Relaxed structures from a DFT study of interstitial H in amorphous Ga-Zn oxide (Ga:Zn = 1:2)

They can include metastable forms and reference structures, such as a clean host or a free molecule. Learned potentials proposed many of the starting structures, and made any amorphous part.

A periodic cell (Ga24HO84Zn48, charge -1), relaxed in HSE06:
157
Lattice="12.67 0 0 0 12.67 0 0 0 12.67" pbc="T T T"
Ga 0.457 9.073 0.013
Zn 3.412 10.572 0.095
O 8.573 10.17 0.345
O 11.823 10.341 0.498
O 7.34 12.45 0.646
Zn 5.796 0.882 0.748
O 4.266 12.256 0.69
O 6.441 7.785 0.757
Zn 7.061 5.964 1.009
Zn 10.243 9.356 1.003
O 12.042 0.998 1.144
Ga 10.164 0.797 1.241
Zn 8.931 3.89 1.191
Zn 0.987 6.038 1.21
Ga 10.279 6.351 1.308
O 1.229 7.997 1.384
Zn 4.26 5.502 1.503
Zn 7.194 10.807 1.538
O 9.087 2.149 1.84
Zn 12.142 11.753 1.847
O 2.946 10.214 1.937
O 2.533 5.241 2.11
O 8.74 5.659 2.145
O 11.9 5.801 2.166
O 6.102 1.525 2.506
O 10.464 8.044 2.483
Zn 4.346 11.393 2.534
O 10.25 12.094 2.47
O 5.777 5.931 2.554
O 5.917 10.168 2.687
Zn 5.694 8.039 2.776
Ga 2.252 8.796 2.764
Ga 7.743 1.945 3.142
O 0.664 11.524 3.25
Zn 12.162 7.514 3.38
Zn 7.321 5.374 3.628
O 3.787 8.074 3.576
Zn 11.978 4.498 3.668
Ga 2.645 4.586 3.778
Zn 9.153 8.089 3.818
Zn 1.935 0.044 3.873
Zn 4.858 1.758 3.903
O 3.821 12.654 3.896
O 7.354 3.497 4.021
O 0.836 8.776 3.997
O 3.557 3.08 4.137
O 7.277 8.108 4.084
Ga 9.921 12.008 4.285
O 8.523 0.882 4.408
Zn 6.801 10.114 4.436
O 0.992 3.978 4.469
O 10.476 3.809 4.574
Ga 0.138 10.411 4.614
O 8.573 10.805 4.749
O 11.012 10.395 4.753
O 12.026 6.296 4.979
O 2.778 5.823 5.138
Zn 10.107 2.108 5.254
Ga 3.7 7.411 5.303
O 1.256 0.993 5.369
O 8.098 5.797 5.428
Zn 2.177 2.605 5.475
Zn 10.045 5.4 5.534
O 10.805 0.377 5.556
O 9.855 8.01 5.66
O 5.593 10.778 5.75
Zn 4.414 12.246 5.736
O 5.608 1.288 5.804
Zn 0.966 5.497 5.805
Zn 7.582 3.835 5.889
O 5.416 7.01 5.868
Ga 7.231 7.445 5.992
Ga 9.522 9.809 6.019
Zn 7.542 0.807 6.111
O 1.05 10.907 6.128
Zn 11.564 7.491 6.441
O 7.681 9.142 6.641
O 2.731 8.086 6.707
O 8.739 2.496 6.776
Ga 1.447 12.604 6.837
O 3.158 2.763 7.142
O 6.064 3.873 7.087
Ga 4.922 2.337 7.161
Zn 5.409 5.681 7.241
O 3.233 12.47 7.23
Zn 1.638 9.523 7.31
Ga 6.564 10.534 7.27
Zn 11.125 12.376 7.312
O 10.64 5.789 7.395
O 10.338 10.541 7.537
O 7.611 12.124 7.489
O 12.595 8.462 7.678
O 0.946 5.174 7.752
O 7.263 6.634 7.938
O 0.182 0.198 8.135
Zn 2.325 6.85 8.084
O 3.828 5.616 8.262
Ga 9.658 2.502 8.395
O 11.418 3.069 8.39
Zn 2.597 4.04 8.389
Ga 11.89 4.848 8.427
Zn 9.2 6.532 8.394
Ga 11.401 9.454 8.628
H 7.819 10.174 8.6
O 5.373 10.413 8.646
O 9.984 0.702 8.756
O 5.733 1.874 8.77
Zn 3.775 11.519 8.809
Zn 6.821 3.5 8.926
O 2.279 10.227 9.05
Ga 8.508 12.31 9.082
O 10.033 8.282 9.265
Zn 12.283 1.478 9.478
O 8.601 3.317 9.631
Ga 8.649 9.439 9.639
Ga 6.888 6.574 9.795
O 5.987 4.851 10.053
O 11.742 5.615 10.092
O 2.424 7.046 10.065
Zn 5.552 9.281 10.097
O 11.963 10.306 10.072
Ga 4.057 5.693 10.167
O 5.198 7.256 10.153
Zn 1.014 11.179 10.175
Ga 5.648 0.898 10.3
O 3.022 4.125 10.268
O 8.658 6.188 10.268
O 9.217 11.054 10.394
O 4.103 12.598 10.403
O 7.319 0.086 10.461
Zn 2.696 8.924 10.478
O 7.359 8.548 10.583
Zn 0.794 6.439 10.851
Zn 10.619 7.179 10.921
O 0.134 0.022 11.01
O 12.496 2.647 11.068
Zn 8.777 4.501 11.171
Zn 11.187 11.507 11.366
O 4.319 9.272 11.618
Zn 1.976 3.573 11.717
Zn 11.798 4.317 11.67
O 12.359 7.761 11.699
O 5.33 1.995 11.826
Zn 5.704 3.906 11.784
O 1.722 10.071 11.804
Ga 8.357 11.927 11.912
Zn 3.458 0.774 12.026
O 9.953 0.13 12.222
Zn 4.991 7.546 12.166
Ga 0.312 1.327 12.288
O 0.88 5.053 12.255
O 4.508 5.596 12.271
Zn 7.96 8.403 12.424
O 2.047 1.871 12.582
O 7.405 4.371 12.638
O 10.22 4.773 12.641
O 9.738 7.589 12.659

A periodic cell (Ga24HO84Zn48, charge -1), relaxed in r2SCAN:
157
Lattice="12.67 0 0 0 12.67 0 0 0 12.67" pbc="T T T"
O 1.896 1.803 0.017
Zn 3.417 10.536 0.145
O 8.607 9.915 0.544
O 11.854 10.255 0.511
Zn 5.982 0.774 0.643
O 6.509 7.752 0.664
O 4.409 12.205 0.662
Zn 7.091 5.941 0.925
O 7.666 12.47 0.864
O 11.667 0.814 0.962
Ga 9.686 0.451 1.051
Zn 8.944 3.764 1.074
Zn 10.335 9.211 1.057
Zn 1.043 6.049 1.158
Ga 10.287 6.25 1.28
O 1.319 7.998 1.352
Zn 4.319 5.652 1.485
O 9.03 2.043 1.758
Zn 11.967 11.74 1.828
Zn 7.528 10.845 1.874
O 2.928 10.335 2.012
O 8.754 5.524 2.072
O 11.948 5.777 2.124
O 2.605 5.373 2.155
O 9.999 11.846 2.432
O 6.06 1.314 2.484
Zn 4.511 11.365 2.497
O 5.856 6.028 2.582
O 10.424 7.932 2.571
Ga 2.257 8.837 2.744
Zn 5.806 8.048 2.773
O 6.06 10.124 2.794
Ga 7.699 1.851 3.052
O 0.488 11.513 3.246
Zn 12.182 7.465 3.363
Zn 7.406 5.261 3.515
O 3.816 8.129 3.548
Zn 12.016 4.483 3.598
Zn 4.824 1.67 3.847
Ga 2.742 4.595 3.761
Zn 1.966 12.473 3.802
O 7.264 3.396 3.918
O 3.845 12.524 3.907
Zn 9.273 8.189 4.026
O 0.828 8.755 3.975
O 3.6 3.053 4.118
O 8.512 0.823 4.348
Ga 9.833 11.905 4.286
O 1.047 4.036 4.415
O 7.359 8.159 4.4
O 10.544 3.722 4.488
Zn 6.733 10.06 4.636
Ga 0.04 10.358 4.608
O 10.894 10.237 4.712
O 12.026 6.296 4.998
O 8.472 10.827 5.038
Zn 10.134 2.022 5.137
O 2.975 5.735 5.237
O 1.303 0.891 5.252
Zn 2.099 2.554 5.345
O 8.165 5.627 5.333
Ga 3.708 7.497 5.263
O 10.8 0.287 5.494
Zn 10.102 5.237 5.542
Zn 4.414 12.148 5.745
O 5.579 1.194 5.757
Zn 7.544 3.743 5.783
Zn 1.011 5.507 5.785
O 5.387 6.925 5.822
O 9.707 8.03 5.936
Zn 7.547 0.825 6.039
Ga 7.223 7.126 6.03
O 5.56 10.636 6.005
O 1.017 10.88 6.091
Ga 9.512 9.862 6.251
Zn 11.507 7.455 6.493
Zn 4.703 5.308 6.605
O 8.774 2.491 6.659
O 2.692 8.084 6.653
O 5.937 3.859 6.849
Ga 1.466 12.588 6.788
Ga 4.81 2.297 7.021
O 3.062 2.813 7.011
O 3.25 12.459 7.239
Zn 1.635 9.533 7.308
Zn 11.179 12.426 7.29
O 10.644 5.719 7.367
O 7.938 9.532 7.502
Ga 6.536 10.776 7.537
O 7.584 12.336 7.549
O 10.585 10.581 7.566
O 0.943 5.164 7.712
O 12.656 8.376 7.698
O 7.427 6.747 7.85
O 0.218 0.249 8.082
Zn 2.235 6.869 8.065
O 3.697 5.553 8.172
Ga 9.663 2.593 8.299
O 11.446 3.072 8.345
Zn 2.519 3.961 8.408
Ga 11.919 4.84 8.417
Zn 9.268 6.462 8.444
O 5.487 2.126 8.715
Zn 6.716 3.678 8.735
Ga 11.494 9.402 8.681
O 10.047 0.814 8.759
Zn 3.768 11.565 8.886
O 2.326 10.214 9.031
O 5.531 10.751 9.038
Ga 8.53 12.523 9.106
O 10.091 8.237 9.218
Ga 8.561 9.321 9.235
O 8.521 3.445 9.432
Zn 12.254 1.455 9.458
Ga 6.787 6.733 9.654
O 5.945 4.904 9.993
Ga 4.056 5.686 10.05
O 2.416 7.062 10.021
O 8.948 10.957 9.973
O 11.76 5.616 10.075
O 5.068 7.284 10.056
Ga 5.32 1.213 10.239
O 12.033 10.179 10.179
Zn 1.081 11.123 10.236
O 7.136 0.53 10.271
O 3.002 4.095 10.27
O 8.549 6.241 10.256
O 3.873 0.127 10.423
O 7.35 8.58 10.407
Zn 3.001 8.91 10.382
H 6.905 12.332 10.717
Zn 0.85 6.407 10.854
Zn 10.676 7.2 10.901
Zn 6.055 10.255 10.872
O 12.482 2.613 11.048
O 0.092 12.635 10.964
Zn 8.685 4.531 11.077
Zn 11.189 11.403 11.357
Zn 11.798 4.301 11.643
O 4.459 9.396 11.643
Zn 1.937 3.461 11.692
Zn 5.646 3.983 11.766
O 12.4 7.676 11.754
O 1.821 10.012 11.777
O 5.249 2.058 11.914
Zn 5.098 7.595 12.002
Ga 8.103 11.311 11.963
O 9.706 12.35 12.027
Zn 3.385 0.754 12.224
O 0.899 4.995 12.249
Zn 8.027 8.287 12.245
Ga 0.16 1.251 12.291
O 4.547 5.636 12.278
O 7.393 4.32 12.586
O 10.2 4.719 12.569
O 9.799 7.511 12.643
Ga 0.517 9.047 12.636

A periodic cell (Ga24HO84Zn48, charge -1), relaxed in HSE06:
157
Lattice="12.67 0 0 0 12.67 0 0 0 12.67" pbc="T T T"
O 1.906 1.81 0.015
Zn 3.426 10.521 0.141
O 11.859 10.248 0.526
O 8.611 9.916 0.55
Zn 5.979 0.76 0.655
O 6.521 7.74 0.65
O 4.398 12.2 0.672
Zn 7.09 5.931 0.924
O 7.666 12.459 0.895
O 11.684 0.822 0.956
Zn 8.945 3.756 1.049
Ga 9.701 0.451 1.069
Zn 10.336 9.207 1.071
Zn 1.037 6.04 1.168
Ga 10.28 6.243 1.274
O 1.31 7.989 1.351
Zn 4.319 5.629 1.493
O 9.028 2.04 1.753
Zn 7.474 10.812 1.844
Zn 11.988 11.752 1.832
O 2.941 10.291 1.998
O 8.754 5.514 2.059
O 11.935 5.777 2.123
O 2.603 5.351 2.153
O 10.044 11.872 2.446
O 6.056 1.359 2.473
Zn 4.482 11.349 2.506
O 5.861 6.02 2.578
O 10.402 7.928 2.583
Ga 2.246 8.82 2.743
Zn 5.791 8.033 2.791
O 6.04 10.107 2.81
Ga 7.701 1.846 3.048
O 0.524 11.508 3.235
Zn 12.159 7.467 3.372
Zn 7.419 5.245 3.506
Zn 12.005 4.471 3.589
O 3.793 8.103 3.552
Zn 4.82 1.661 3.847
Ga 2.719 4.575 3.754
Zn 1.957 12.517 3.817
O 7.28 3.388 3.921
O 3.841 12.518 3.913
Zn 9.257 8.192 4.045
O 0.818 8.757 3.965
O 3.575 3.036 4.099
O 8.503 0.814 4.343
Ga 9.851 11.903 4.288
O 1.033 4.026 4.411
O 7.343 8.15 4.42
O 10.541 3.731 4.496
Zn 6.739 10.058 4.645
Ga 0.062 10.37 4.601
O 10.923 10.263 4.724
O 12.024 6.298 5.003
O 8.495 10.8 5.01
Zn 10.113 2.029 5.131
O 2.958 5.714 5.227
O 1.294 0.902 5.272
O 8.161 5.629 5.332
Ga 3.686 7.473 5.262
Zn 2.097 2.56 5.359
O 10.79 0.301 5.493
Zn 10.107 5.249 5.546
Zn 4.417 12.145 5.749
O 5.574 1.196 5.758
Zn 7.538 3.747 5.782
Zn 0.996 5.49 5.782
O 5.361 6.895 5.814
O 9.733 8.05 5.936
Zn 7.546 0.828 6.039
Ga 7.186 7.1 6.02
O 5.575 10.646 6.013
O 1.042 10.884 6.082
Ga 9.523 9.871 6.257
Zn 11.52 7.464 6.497
Zn 4.671 5.273 6.587
O 2.676 8.068 6.645
O 8.769 2.498 6.661
O 5.933 3.851 6.848
Ga 1.47 12.587 6.795
Ga 4.813 2.289 7.027
O 3.075 2.826 7.012
O 3.251 12.467 7.239
Zn 1.637 9.531 7.307
Zn 11.179 12.442 7.286
O 10.644 5.729 7.372
O 7.955 9.553 7.511
Ga 6.547 10.782 7.541
O 7.592 12.339 7.547
O 10.589 10.595 7.565
O 0.933 5.159 7.711
O 12.649 8.402 7.705
O 7.42 6.773 7.836
O 0.218 0.264 8.075
Zn 2.245 6.861 8.07
O 3.698 5.547 8.17
Ga 9.657 2.596 8.298
O 11.432 3.085 8.353
Zn 2.514 3.965 8.413
Ga 11.91 4.846 8.418
Zn 9.265 6.505 8.426
O 5.484 2.117 8.717
Zn 6.708 3.669 8.738
Ga 11.487 9.422 8.685
O 10.041 0.823 8.759
Zn 3.77 11.569 8.885
O 2.328 10.221 9.031
O 5.537 10.761 9.032
Ga 8.534 12.523 9.103
O 10.091 8.255 9.224
Ga 8.563 9.338 9.243
O 8.515 3.438 9.428
Zn 12.25 1.459 9.46
Ga 6.79 6.735 9.639
O 5.943 4.9 9.988
Ga 4.068 5.678 10.039
O 2.425 7.062 10.019
O 8.955 10.968 9.973
O 11.766 5.62 10.073
O 5.078 7.269 10.054
Ga 5.325 1.206 10.239
O 8.54 6.242 10.232
O 12.021 10.197 10.18
Zn 1.074 11.112 10.249
O 7.139 0.532 10.26
O 3.005 4.101 10.273
O 3.877 0.131 10.423
O 7.357 8.581 10.402
Zn 2.995 8.912 10.381
H 6.918 12.345 10.71
Zn 0.857 6.413 10.856
Zn 10.694 7.214 10.9
Zn 6.054 10.249 10.865
O 12.495 2.618 11.049
O 0.099 12.644 10.97
Zn 8.679 4.54 11.061
Zn 11.2 11.421 11.377
Zn 11.804 4.306 11.635
O 4.459 9.382 11.636
Zn 1.937 3.474 11.697
O 12.414 7.695 11.736
Zn 5.65 3.979 11.764
O 1.819 10.009 11.781
O 5.255 2.048 11.91
Zn 5.109 7.584 11.995
Ga 8.109 11.323 11.979
O 9.704 12.357 12.048
Zn 3.404 0.769 12.226
O 0.898 5.005 12.249
Zn 8.035 8.295 12.242
Ga 0.175 1.26 12.289
O 4.562 5.626 12.292
O 7.398 4.316 12.572
O 10.204 4.718 12.561
O 9.809 7.508 12.644
Ga 0.519 9.049 12.643

A periodic cell (Ga24HO84Zn48, charge -1), relaxed in r2SCAN:
157
Lattice="12.67 0 0 0 12.67 0 0 0 12.67" pbc="T T T"
O 8.777 9.91 0.001
Ga 0.559 9.073 0.102
O 6.742 11.563 0.081
Zn 3.284 10.718 0.15
O 6.931 7.929 0.439
O 11.869 10.288 0.546
Zn 5.857 0.513 0.698
O 4.061 12.354 0.841
Zn 7.036 6.087 0.976
Zn 10.271 9.258 1.019
Ga 10.123 0.684 1.141
O 11.981 0.914 1.07
Zn 4.085 6.187 1.085
Zn 7.103 9.865 1.07
Zn 8.833 3.833 1.157
Zn 0.999 6.026 1.33
Ga 10.3 6.241 1.291
O 1.048 8.004 1.562
O 8.971 2.02 1.653
Zn 12.127 11.739 1.869
O 2.906 10.21 2.015
O 8.74 5.606 2.113
O 2.671 5.473 2.156
O 11.893 5.784 2.219
O 6.208 1.094 2.491
Zn 4.451 11.259 2.536
O 10.203 12.042 2.463
O 5.855 6.131 2.568
O 10.36 8.004 2.552
O 5.987 9.946 2.65
Ga 2.186 8.818 2.862
Zn 5.55 7.994 2.992
Ga 7.756 1.842 3.067
O 0.604 11.53 3.303
Zn 12.121 7.536 3.384
Zn 7.32 5.314 3.539
Zn 12.055 4.503 3.692
Ga 2.887 4.625 3.71
Zn 4.908 1.631 3.795
O 3.705 8.178 3.755
O 7.259 3.404 3.879
O 3.881 12.527 3.909
Zn 2.009 12.592 3.852
Zn 9.148 8.02 3.969
O 3.697 3.044 4.063
O 0.782 8.779 4.122
Ga 9.893 11.996 4.292
O 8.614 0.907 4.386
O 1.157 4.063 4.362
Zn 6.852 10.156 4.383
O 7.323 8.18 4.506
O 10.562 3.77 4.573
Ga 0.065 10.422 4.662
O 10.927 10.35 4.735
O 12.046 6.306 5.02
O 8.5 10.931 5.013
Zn 10.193 2.078 5.245
O 1.337 0.994 5.313
O 3.064 5.678 5.29
Zn 2.24 2.623 5.352
O 8.132 5.644 5.365
Ga 3.713 7.459 5.412
O 10.871 0.344 5.55
Zn 10.071 5.284 5.614
Zn 1.065 5.524 5.728
Zn 4.435 12.16 5.748
O 5.619 1.194 5.772
Zn 7.527 3.742 5.771
O 5.638 10.683 5.779
O 9.76 8.036 5.855
Zn 7.578 0.821 6.041
O 5.399 6.926 5.962
Ga 7.236 7.16 6.138
Ga 9.554 9.867 6.128
O 0.994 10.958 6.159
Zn 11.522 7.456 6.508
O 8.757 2.513 6.699
Zn 4.764 5.255 6.703
O 2.668 8.06 6.754
Ga 1.486 12.653 6.817
O 5.987 3.804 6.941
Ga 4.903 2.214 7.144
O 3.172 2.818 7.06
O 3.273 12.495 7.25
Zn 1.591 9.521 7.267
Ga 6.557 10.734 7.338
Zn 11.172 12.427 7.328
O 7.95 9.485 7.386
O 10.613 5.771 7.453
O 0.942 5.206 7.646
O 10.476 10.609 7.571
O 7.538 12.32 7.557
O 12.603 8.443 7.718
O 7.439 6.68 7.955
Zn 2.285 6.779 8.1
O 0.251 0.214 8.204
Ga 9.646 2.661 8.326
O 11.444 3.105 8.299
O 3.805 5.545 8.3
Zn 2.514 3.969 8.387
Ga 11.948 4.868 8.415
Zn 9.271 6.458 8.636
O 10.039 0.851 8.745
Ga 11.443 9.474 8.678
O 5.383 10.549 8.714
O 5.66 1.972 8.816
Zn 6.712 3.658 8.841
Zn 3.723 11.558 8.901
O 2.154 10.317 9
Ga 8.565 9.376 9.13
Ga 8.495 12.566 9.094
O 10.099 8.275 9.29
Zn 12.064 1.516 9.51
O 8.571 3.596 9.464
Ga 6.735 6.646 9.751
Zn 0.883 11.541 9.764
O 2.454 7.124 9.995
Zn 5.405 9.221 10.019
O 8.889 10.975 9.994
O 5.894 4.905 10.061
O 11.828 5.612 10.104
O 12 10.373 10.104
O 2.396 4.422 10.198
Ga 3.979 5.694 10.236
O 7.298 8.611 10.177
Ga 5.67 0.929 10.33
O 4.083 0 10.436
Zn 1.895 8.897 10.355
O 7.423 0.363 10.511
O 8.472 6.334 10.474
O 5.101 7.31 10.452
Zn 1.062 6.071 10.823
Zn 11.11 7.34 10.863
O 0.136 0.06 11.04
O 12.024 2.558 11.13
Zn 8.717 4.564 11.186
O 0.217 7.901 11.387
Zn 11.335 11.455 11.547
Zn 11.79 4.318 11.729
Ga 8.277 11.578 11.742
Zn 8.383 8.041 11.802
O 4.865 9.859 11.839
O 5.366 1.887 11.936
Zn 5.67 3.82 11.866
O 1.804 10.077 11.874
Zn 3.446 0.873 12.073
Zn 2.407 3.814 12.066
O 4.069 4.915 12.14
H 5.543 10.556 12.069
O 9.818 12.524 12.193
Ga 0.281 1.444 12.255
O 0.826 4.981 12.436
O 2.003 1.999 12.535
Zn 4.999 7.944 12.511
O 10.16 4.709 12.649
O 10.196 7.511 12.579
O 7.332 4.416 12.65

A periodic cell (Ga24HO84Zn48, charge -1), relaxed in HSE06:
157
Lattice="12.67 0 0 0 12.67 0 0 0 12.67" pbc="T T T"
O 8.787 9.913 0.016
Ga 0.558 9.076 0.098
Zn 3.293 10.699 0.146
O 6.752 11.56 0.084
O 6.949 7.914 0.419
O 11.874 10.29 0.555
Zn 5.859 0.508 0.697
O 4.063 12.346 0.831
Zn 7.069 6.083 0.993
Zn 10.283 9.249 1.025
Ga 10.125 0.696 1.148
O 11.983 0.923 1.068
Zn 8.842 3.836 1.148
Zn 4.087 6.135 1.089
Zn 7.108 9.859 1.071
Zn 0.99 6.023 1.342
Ga 10.302 6.241 1.301
O 1.033 8.005 1.554
O 8.976 2.027 1.663
Zn 12.119 11.754 1.884
O 2.925 10.178 2.005
O 2.657 5.42 2.143
O 8.749 5.598 2.117
O 11.89 5.772 2.228
O 6.208 1.114 2.48
O 5.853 6.125 2.546
Zn 4.441 11.258 2.534
O 10.206 12.067 2.473
Zn 5.26 8.003 2.627
O 10.359 7.993 2.558
O 5.961 9.907 2.632
Ga 2.125 8.842 2.864
Ga 7.75 1.856 3.066
O 0.629 11.514 3.288
Zn 12.105 7.519 3.402
Zn 7.312 5.343 3.552
Zn 12.055 4.49 3.704
Ga 2.872 4.595 3.703
O 3.622 8.147 3.733
Zn 4.902 1.614 3.792
O 7.258 3.418 3.87
O 3.872 12.516 3.909
Zn 1.996 12.617 3.856
O 3.675 3.017 4.049
Zn 9.209 8.036 4.028
O 0.735 8.798 4.114
Ga 9.864 11.998 4.296
O 8.592 0.911 4.385
O 1.154 4.047 4.371
Zn 6.822 10.048 4.392
O 10.567 3.774 4.595
O 7.421 8.18 4.614
Ga 0.045 10.446 4.658
O 10.915 10.379 4.726
O 12.069 6.295 5.034
O 8.483 10.916 5.004
Zn 10.168 2.08 5.244
O 1.328 0.994 5.324
O 3.073 5.653 5.273
Zn 2.242 2.616 5.369
O 8.135 5.629 5.386
Ga 3.721 7.439 5.384
O 10.848 0.349 5.547
Zn 10.08 5.29 5.633
Zn 1.08 5.504 5.736
Zn 4.44 12.149 5.744
O 5.61 1.191 5.779
Zn 7.52 3.735 5.763
O 5.645 10.677 5.782
O 9.861 8.066 5.891
Zn 7.568 0.806 6.044
O 5.384 6.906 5.964
Ga 7.212 7.129 6.146
Ga 9.549 9.879 6.138
O 0.989 10.957 6.15
Zn 11.584 7.451 6.533
O 8.747 2.512 6.705
Zn 4.737 5.232 6.685
O 2.655 8.042 6.712
Ga 1.484 12.643 6.816
O 5.98 3.799 6.938
Ga 4.906 2.212 7.149
O 3.179 2.819 7.072
O 3.266 12.486 7.239
Zn 1.607 9.522 7.254
Ga 6.565 10.73 7.334
Zn 11.162 12.441 7.324
O 7.975 9.513 7.41
O 10.625 5.774 7.469
O 10.494 10.616 7.569
O 7.53 12.321 7.571
O 0.944 5.198 7.657
O 12.632 8.452 7.759
O 7.433 6.698 7.962
Zn 2.314 6.797 8.101
O 0.249 0.225 8.196
Ga 9.635 2.661 8.328
O 11.429 3.11 8.314
O 3.813 5.551 8.299
Zn 2.515 3.986 8.389
Ga 11.949 4.865 8.423
Zn 9.272 6.497 8.619
Ga 11.448 9.485 8.678
O 5.379 10.53 8.695
O 10.026 0.857 8.751
O 5.658 1.976 8.818
Zn 6.705 3.663 8.838
Zn 3.731 11.556 8.893
O 2.147 10.331 8.991
Ga 8.578 9.391 9.143
Ga 8.487 12.568 9.104
O 10.108 8.292 9.302
Zn 12.047 1.521 9.521
O 8.562 3.586 9.466
Zn 0.859 11.561 9.734
Ga 6.746 6.648 9.76
O 2.467 7.141 9.995
Zn 5.432 9.23 10.025
O 8.887 10.986 10.008
O 5.896 4.915 10.06
O 11.846 5.611 10.106
O 11.998 10.385 10.103
O 2.434 4.432 10.208
Ga 3.992 5.695 10.233
O 7.312 8.61 10.175
Ga 5.67 0.935 10.329
Zn 1.849 8.912 10.336
O 4.084 0.014 10.423
O 7.416 0.361 10.515
O 8.483 6.339 10.464
O 5.114 7.309 10.473
Zn 1.075 6.084 10.816
Zn 11.118 7.335 10.867
O 0.138 0.073 11.04
O 12.039 2.567 11.141
Zn 8.72 4.571 11.179
O 0.219 7.915 11.379
Zn 11.352 11.463 11.563
Zn 11.803 4.326 11.735
Zn 8.401 8.048 11.802
O 4.885 9.866 11.837
Ga 8.288 11.58 11.756
O 5.367 1.888 11.932
Zn 5.681 3.82 11.872
O 1.808 10.066 11.88
Zn 3.455 0.878 12.073
Zn 2.405 3.827 12.073
H 5.555 10.56 12.075
O 4.087 4.923 12.15
O 9.819 12.528 12.209
Ga 0.288 1.448 12.257
O 0.837 5.003 12.43
O 2.009 2.004 12.53
Zn 5.017 7.94 12.495
O 7.345 4.416 12.641
O 10.169 4.715 12.649
O 10.207 7.507 12.587

A periodic cell (Ga24O84Zn48), relaxed in r2SCAN:
156
Lattice="12.67 0 0 0 12.67 0 0 0 12.67" pbc="T T T"
Ga 0.599 9.126 0.109
Zn 3.485 10.59 0.146
O 6.905 11.778 0.292
O 6.865 7.78 0.4
O 11.851 10.273 0.542
Zn 5.85 0.624 0.707
Zn 6.64 9.886 0.749
O 4.121 12.315 0.835
Zn 7.181 6.015 0.943
Zn 10.187 9.286 0.999
O 11.949 0.918 1.091
Zn 8.886 3.765 1.099
Ga 10.088 0.637 1.174
Zn 1.055 6.016 1.313
Ga 10.334 6.249 1.298
O 1.16 7.977 1.493
Zn 4.353 5.68 1.556
O 8.968 1.991 1.684
Zn 12.115 11.714 1.87
O 2.911 10.215 2.024
O 8.797 5.537 2.1
O 2.648 5.346 2.214
O 11.94 5.772 2.204
O 6.149 1.188 2.513
O 10.377 7.99 2.536
Zn 4.455 11.276 2.544
O 10.206 11.999 2.481
O 5.918 6.144 2.562
O 5.957 9.935 2.646
Ga 2.205 8.813 2.851
Ga 7.731 1.844 3.083
Zn 5.687 8.023 3.148
O 0.595 11.504 3.299
Zn 12.124 7.509 3.393
Zn 7.429 5.282 3.527
Zn 12.02 4.481 3.68
O 3.717 8.032 3.656
Ga 2.759 4.551 3.815
Zn 2.004 12.559 3.847
Zn 4.88 1.63 3.852
O 7.246 3.41 3.899
O 3.873 12.518 3.934
Zn 9.205 8.113 3.985
O 0.786 8.753 4.089
O 3.673 3.039 4.171
Zn 6.856 10.241 4.337
Ga 9.892 11.98 4.306
O 8.598 0.896 4.388
O 1.069 3.991 4.453
O 7.342 8.2 4.475
O 10.53 3.76 4.561
O 10.913 10.312 4.734
Ga 0.051 10.393 4.651
O 12.027 6.287 5.034
O 8.5 10.93 5.033
Zn 10.178 2.062 5.232
O 1.307 0.952 5.309
O 2.972 5.667 5.325
Zn 2.221 2.556 5.449
O 8.15 5.638 5.353
Ga 3.682 7.429 5.369
O 10.855 0.331 5.568
Zn 10.081 5.274 5.622
O 5.616 1.181 5.801
Zn 7.519 3.739 5.786
Zn 0.987 5.46 5.806
O 5.396 6.859 5.819
O 5.669 10.674 5.809
Zn 4.444 12.134 5.764
O 9.752 8.044 5.878
Zn 7.582 0.813 6.054
Ga 7.224 7.141 6.075
Ga 9.54 9.878 6.175
O 0.974 10.928 6.151
Zn 11.517 7.472 6.505
Zn 4.72 5.22 6.615
O 8.762 2.52 6.698
O 2.706 8.098 6.724
Ga 1.474 12.616 6.81
O 5.966 3.813 6.937
O 3.163 2.783 7.131
Ga 4.906 2.205 7.168
O 3.261 12.467 7.246
Zn 1.634 9.544 7.268
O 7.989 9.536 7.434
Ga 6.571 10.751 7.382
Zn 11.154 12.442 7.358
O 10.632 5.772 7.457
O 10.528 10.598 7.58
O 7.555 12.342 7.585
O 0.953 5.152 7.74
O 12.66 8.393 7.722
O 7.46 6.719 7.881
Zn 2.196 6.827 8.045
O 0.259 0.211 8.204
O 3.738 5.601 8.183
Ga 9.634 2.658 8.329
O 11.431 3.115 8.379
Zn 2.577 3.986 8.452
Ga 11.929 4.877 8.464
Zn 9.285 6.512 8.594
Ga 11.502 9.455 8.662
O 10.04 0.867 8.778
O 5.672 2.005 8.835
Zn 6.705 3.694 8.831
O 5.429 10.612 8.794
Zn 3.749 11.591 8.911
O 2.173 10.34 9.002
Ga 8.473 12.613 9.143
Ga 8.618 9.446 9.17
O 10.125 8.298 9.283
O 8.558 3.61 9.45
Zn 12.125 1.544 9.514
Ga 6.763 6.769 9.637
Zn 0.877 11.559 9.751
O 5.892 4.992 10.016
Ga 4.051 5.816 10.049
O 2.417 7.094 9.974
O 8.923 11.035 10.04
O 11.832 5.656 10.135
O 5.087 7.429 10.142
O 12.036 10.356 10.096
O 7.326 8.659 10.18
O 2.931 4.286 10.317
Zn 5.515 9.508 10.299
Ga 5.662 1.005 10.375
O 8.466 6.367 10.418
Zn 1.971 8.931 10.351
O 4.104 0.016 10.464
O 7.401 0.402 10.554
Zn 1 6.256 10.915
Zn 11.066 7.397 10.871
O 0.044 0.081 11
O 12.502 2.699 11.078
Zn 8.703 4.602 11.142
O 0.18 7.983 11.391
Zn 11.287 11.411 11.504
Zn 11.775 4.329 11.702
Zn 2.007 3.563 11.771
Zn 5.642 3.971 11.785
Zn 8.357 8.048 11.817
Ga 8.281 11.601 11.812
O 5.299 2.039 11.934
O 1.893 10.079 11.89
Zn 3.454 0.816 12.115
O 4.963 9.488 12.149
Zn 5.13 7.552 12.17
O 9.85 12.521 12.203
Ga 0.283 1.357 12.299
O 4.544 5.679 12.339
O 0.869 5.023 12.377
O 7.371 4.357 12.617
O 10.178 4.695 12.618
O 10.169 7.499 12.589
O 8.669 9.867 12.64
O 2.005 1.893 12.651
